Relaxed structures: Fr4CdP2

In Fr4CdP2, every Cd atom was replaced by Mg, Ca, Zn or Hg. Each began in the structure of Fr4CdP2, and the atoms and the lattice relaxed within its symmetry.

Fr4CdP2 (R-3m), relaxed in PBEsol:
{"group": "R-3m", "cell": {"a": 6.22, "c": 28.233}, "sites": [["Cd", "3a", 0, 0, 0], ["Fr", "6c", 0, 0, 0.2087], ["Fr", "6c", 0, 0, 0.3836], ["P", "6c", 0, 0, 0.0847]]}

Fr4CdP2 (R-3m), relaxed in r2SCAN+SOC:
{"group": "R-3m", "cell": {"a": 6.345, "c": 28.669}, "sites": [["Cd", "3a", 0, 0, 0], ["Fr", "6c", 0, 0, 0.2087], ["Fr", "6c", 0, 0, 0.3826], ["P", "6c", 0, 0, 0.0837]]}

Fr4CdP2 (R-3m), relaxed in HSE06:
{"group": "R-3m", "cell": {"a": 6.368, "c": 28.768}, "sites": [["Cd", "3a", 0, 0, 0], ["Fr", "6c", 0, 0, 0.2081], ["Fr", "6c", 0, 0, 0.3843], ["P", "6c", 0, 0, 0.0837]]}

Fr4MgP2 (R-3m), relaxed in PBEsol:
{"group": "R-3m", "cell": {"a": 6.23, "c": 28.413}, "sites": [["Fr", "6c", 0, 0, 0.209], ["Fr", "6c", 0, 0, 0.3842], ["Mg", "3a", 0, 0, 0], ["P", "6c", 0, 0, 0.084]]}

Fr4MgP2 (R-3m), relaxed in r2SCAN+SOC:
{"group": "R-3m", "cell": {"a": 6.383, "c": 28.681}, "sites": [["Fr", "6c", 0, 0, 0.2091], ["Fr", "6c", 0, 0, 0.3859], ["Mg", "3a", 0, 0, 0], ["P", "6c", 0, 0, 0.083]]}

Fr4MgP2 (R-3m), relaxed in HSE06:
{"group": "R-3m", "cell": {"a": 6.385, "c": 28.734}, "sites": [["Fr", "6c", 0, 0, 0.2088], ["Fr", "6c", 0, 0, 0.3858], ["Mg", "3a", 0, 0, 0], ["P", "6c", 0, 0, 0.0829]]}

Fr4CaP2 (R-3m), relaxed in PBEsol:
{"group": "R-3m", "cell": {"a": 6.305, "c": 30.474}, "sites": [["Ca", "3a", 0, 0, 0], ["Fr", "6c", 0, 0, 0.2066], ["Fr", "6c", 0, 0, 0.4034], ["P", "6c", 0, 0, 0.088]]}

Fr4CaP2 (R-3m), relaxed in r2SCAN+SOC:
{"group": "R-3m", "cell": {"a": 6.461, "c": 30.854}, "sites": [["Ca", "3a", 0, 0, 0], ["Fr", "6c", 0, 0, 0.2068], ["Fr", "6c", 0, 0, 0.4052], ["P", "6c", 0, 0, 0.0874]]}

Fr4CaP2 (R-3m), relaxed in HSE06:
{"group": "R-3m", "cell": {"a": 6.479, "c": 30.835}, "sites": [["Ca", "3a", 0, 0, 0], ["Fr", "6c", 0, 0, 0.2068], ["Fr", "6c", 0, 0, 0.4048], ["P", "6c", 0, 0, 0.0874]]}

Fr4ZnP2 (R-3m), relaxed in PBEsol:
{"group": "R-3m", "cell": {"a": 6.154, "c": 27.345}, "sites": [["Fr", "6c", 0, 0, 0.2095], ["Fr", "6c", 0, 0, 0.3761], ["P", "6c", 0, 0, 0.0805], ["Zn", "3a", 0, 0, 0]]}

Fr4ZnP2 (R-3m), relaxed in r2SCAN+SOC:
{"group": "R-3m", "cell": {"a": 6.281, "c": 27.745}, "sites": [["Fr", "6c", 0, 0, 0.2091], ["Fr", "6c", 0, 0, 0.3756], ["P", "6c", 0, 0, 0.0794], ["Zn", "3a", 0, 0, 0]]}

Fr4HgP2 (R-3m), relaxed in PBEsol:
{"group": "R-3m", "cell": {"a": 6.195, "c": 28.242}, "sites": [["Fr", "6c", 0, 0, 0.2082], ["Fr", "6c", 0, 0, 0.3819], ["Hg", "3a", 0, 0, 0], ["P", "6c", 0, 0, 0.0846]]}

Fr4HgP2 (R-3m), relaxed in r2SCAN+SOC:
{"group": "R-3m", "cell": {"a": 6.313, "c": 28.635}, "sites": [["Fr", "6c", 0, 0, 0.2081], ["Fr", "6c", 0, 0, 0.3803], ["Hg", "3a", 0, 0, 0], ["P", "6c", 0, 0, 0.0834]]}

Fr4HgP2 (R-3m), relaxed in HSE06:
{"group": "R-3m", "cell": {"a": 6.353, "c": 28.684}, "sites": [["Fr", "6c", 0, 0, 0.208], ["Fr", "6c", 0, 0, 0.3831], ["Hg", "3a", 0, 0, 0], ["P", "6c", 0, 0, 0.0837]]}

Fr4ZnP2 (R-3m), held on the lattice of Fr4CdP2, relaxed in r2SCAN:
{"group": "R-3m", "cell": {"a": 6.359, "c": 28.695}, "sites": [["Fr", "6c", 0, 0, 0.2087], ["Fr", "6c", 0, 0, 0.3746], ["P", "6c", 0, 0, 0.0773], ["Zn", "3a", 0, 0, 0]]}

Fr4ZnP2 (R-3m), held on the lattice of Fr4CdP2, relaxed in PBEsol:
{"group": "R-3m", "cell": {"a": 6.22, "c": 28.238}, "sites": [["Fr", "6c", 0, 0, 0.2088], ["Fr", "6c", 0, 0, 0.3755], ["P", "6c", 0, 0, 0.0786], ["Zn", "3a", 0, 0, 0]]}

Fr4ZnP2 (R-3m), held on the lattice of Fr4CdP2, relaxed in r2SCAN+SOC:
{"group": "R-3m", "cell": {"a": 6.345, "c": 28.666}, "sites": [["Fr", "6c", 0, 0, 0.2086], ["Fr", "6c", 0, 0, 0.3748], ["P", "6c", 0, 0, 0.0774], ["Zn", "3a", 0, 0, 0]]}

Fr4ZnP2 (R-3m), held on the lattice of Fr4CdP2, relaxed in HSE06:
{"group": "R-3m", "cell": {"a": 6.371, "c": 28.776}, "sites": [["Fr", "6c", 0, 0, 0.2085], ["Fr", "6c", 0, 0, 0.377], ["P", "6c", 0, 0, 0.0778], ["Zn", "3a", 0, 0, 0]]}
